Relaxed structures from a DFT study of the reaction GaCl(g) → GaCl* (adsorption of a growth species) on clean InN(10-10)

They can include metastable forms and reference structures, such as a clean host or a free molecule. Learned potentials proposed many of the starting structures, and made any amorphous part.

A slab (ClGaH16In48N48), relaxed in r2SCAN+rVV10 with the first 48 atoms held:
114
Lattice="14.1508 0 0 0 11.4112 0 0 0 25" pbc="T T F"
H 0 5.147 6
H 3.538 5.147 6
H 7.075 5.147 6
H 10.613 5.147 6
H 0 10.852 6
H 3.538 10.852 6
H 7.075 10.852 6
H 10.613 10.852 6
H 0 2.487 6.701
H 3.538 2.487 6.701
H 7.075 2.487 6.701
H 10.613 2.487 6.701
H 0 8.193 6.701
H 3.538 8.193 6.701
H 7.075 8.193 6.701
H 10.613 8.193 6.701
In 0 0 7.658
In 3.538 0 7.658
In 7.075 0 7.658
In 10.613 0 7.658
N 0 2.165 7.658
N 3.538 2.165 7.658
N 7.075 2.165 7.658
N 10.613 2.165 7.658
In 0 5.706 7.658
In 3.538 5.706 7.658
In 7.075 5.706 7.658
In 10.613 5.706 7.658
N 0 7.87 7.658
N 3.538 7.87 7.658
N 7.075 7.87 7.658
N 10.613 7.87 7.658
In 1.769 2.853 8.68
In 5.307 2.853 8.68
In 8.844 2.853 8.68
In 12.382 2.853 8.68
N 1.769 5.018 8.68
N 5.307 5.018 8.68
N 8.844 5.018 8.68
N 12.382 5.018 8.68
In 1.769 8.558 8.68
In 5.307 8.558 8.68
In 8.844 8.558 8.68
In 12.382 8.558 8.68
N 1.769 10.723 8.68
N 5.307 10.723 8.68
N 8.844 10.723 8.68
N 12.382 10.723 8.68
N 1.762 2.129 10.7
N 5.307 2.131 10.703
N 8.851 2.129 10.7
N 12.382 2.13 10.704
In 1.771 5.663 10.738
In 5.306 5.667 10.727
In 8.843 5.663 10.737
In 12.382 5.656 10.742
N 1.78 7.839 10.708
N 5.307 7.837 10.699
N 8.833 7.839 10.708
N 12.382 7.835 10.706
In 1.763 11.356 10.733
In 5.306 11.358 10.732
In 8.85 11.357 10.733
In 12.382 11.358 10.737
In 3.531 2.841 11.68
In 7.083 2.841 11.68
In 10.616 2.847 11.698
In 14.149 2.847 11.698
In 0.006 8.546 11.702
In 10.608 8.547 11.702
In 3.554 8.554 11.723
In 7.058 8.554 11.723
N 3.534 10.706 11.745
N 7.079 10.706 11.744
N 0.005 5.001 11.775
N 3.55 4.995 11.776
N 7.063 4.995 11.775
N 10.608 5.001 11.775
N 10.615 10.701 11.764
N 14.149 10.701 11.764
N 0.002 2.112 13.782
N 3.512 2.105 13.76
N 7.102 2.105 13.76
N 10.612 2.112 13.782
In 7.089 5.698 13.85
N 0.004 7.818 13.79
N 3.57 7.839 13.789
N 7.042 7.838 13.79
N 10.609 7.818 13.79
In 0.003 5.667 13.895
In 3.524 5.699 13.852
In 10.61 5.666 13.896
In 3.539 11.341 13.858
In 7.075 11.341 13.857
In 0.004 11.363 13.88
In 10.61 11.363 13.88
In 5.307 2.856 14.516
In 1.763 3.002 14.549
In 8.851 3.001 14.548
In 12.383 2.989 14.551
In 1.786 8.69 14.559
In 8.827 8.69 14.557
In 12.382 8.705 14.551
N 1.79 5.023 14.834
N 8.821 5.023 14.836
N 12.382 5.01 14.826
In 5.306 8.691 14.776
N 1.77 10.715 14.81
N 8.844 10.715 14.81
N 12.382 10.726 14.819
N 5.307 10.761 14.798
N 5.307 4.942 14.855
Ga 5.33 5.02 16.823
Cl 5.297 7.575 17.003

A slab (ClGaH16In48N48), relaxed in r2SCAN+rVV10 with the first 48 atoms held:
114
Lattice="14.1508 0 0 0 11.4112 0 0 0 25" pbc="T T F"
H 0 5.147 6
H 3.538 5.147 6
H 7.075 5.147 6
H 10.613 5.147 6
H 0 10.852 6
H 3.538 10.852 6
H 7.075 10.852 6
H 10.613 10.852 6
H 0 2.487 6.701
H 3.538 2.487 6.701
H 7.075 2.487 6.701
H 10.613 2.487 6.701
H 0 8.193 6.701
H 3.538 8.193 6.701
H 7.075 8.193 6.701
H 10.613 8.193 6.701
In 0 0 7.658
In 3.538 0 7.658
In 7.075 0 7.658
In 10.613 0 7.658
N 0 2.165 7.658
N 3.538 2.165 7.658
N 7.075 2.165 7.658
N 10.613 2.165 7.658
In 0 5.706 7.658
In 3.538 5.706 7.658
In 7.075 5.706 7.658
In 10.613 5.706 7.658
N 0 7.87 7.658
N 3.538 7.87 7.658
N 7.075 7.87 7.658
N 10.613 7.87 7.658
In 1.769 2.853 8.68
In 5.307 2.853 8.68
In 8.844 2.853 8.68
In 12.382 2.853 8.68
N 1.769 5.018 8.68
N 5.307 5.018 8.68
N 8.844 5.018 8.68
N 12.382 5.018 8.68
In 1.769 8.558 8.68
In 5.307 8.558 8.68
In 8.844 8.558 8.68
In 12.382 8.558 8.68
N 1.769 10.723 8.68
N 5.307 10.723 8.68
N 8.844 10.723 8.68
N 12.382 10.723 8.68
N 1.788 2.138 10.709
N 5.307 2.136 10.7
N 8.825 2.138 10.709
N 12.382 2.129 10.704
In 1.767 5.652 10.738
In 5.306 5.655 10.732
In 8.847 5.652 10.738
In 12.382 5.653 10.738
N 1.767 7.835 10.706
N 5.307 7.834 10.7
N 8.846 7.835 10.706
N 12.382 7.838 10.706
In 1.765 11.372 10.728
In 5.307 11.376 10.716
In 8.848 11.372 10.728
In 12.382 11.363 10.741
In 0.007 2.839 11.697
In 10.606 2.839 11.697
In 3.564 2.873 11.73
In 7.049 2.873 11.73
In 3.541 8.518 11.703
In 7.073 8.518 11.703
In 0 8.556 11.699
In 10.613 8.555 11.699
N 3.55 10.676 11.74
N 7.063 10.676 11.74
N -0.001 4.994 11.764
N 3.539 5.025 11.768
N 7.074 5.026 11.768
N 10.614 4.994 11.764
N 0.006 10.71 11.775
N 10.607 10.71 11.775
In 3.472 0.007 13.767
In 7.141 0.007 13.767
N 3.556 2.141 13.773
N 7.057 2.141 13.773
N 10.615 2.113 13.786
N 14.149 2.113 13.786
N 0.007 7.822 13.782
N 3.559 7.812 13.809
N 7.054 7.812 13.809
N 10.607 7.822 13.782
In 3.577 5.616 13.905
In 7.036 5.615 13.905
In 0.007 5.663 13.879
In 10.607 5.663 13.878
In 0 11.372 13.898
In 10.613 11.372 13.898
In 1.78 2.999 14.537
In 8.833 2.999 14.537
In 12.382 3.007 14.545
In 1.775 8.692 14.556
In 5.307 8.671 14.601
In 8.838 8.692 14.557
In 12.382 8.693 14.551
N 5.307 4.914 14.835
N 1.773 5.021 14.816
N 8.841 5.021 14.816
N 12.382 5.029 14.814
N 1.795 10.72 14.822
N 8.818 10.72 14.821
N 12.382 10.713 14.83
N 5.306 10.754 14.8
In 5.307 2.842 14.947
Ga 5.309 0.508 16.324
Cl 5.319 10.68 18.106
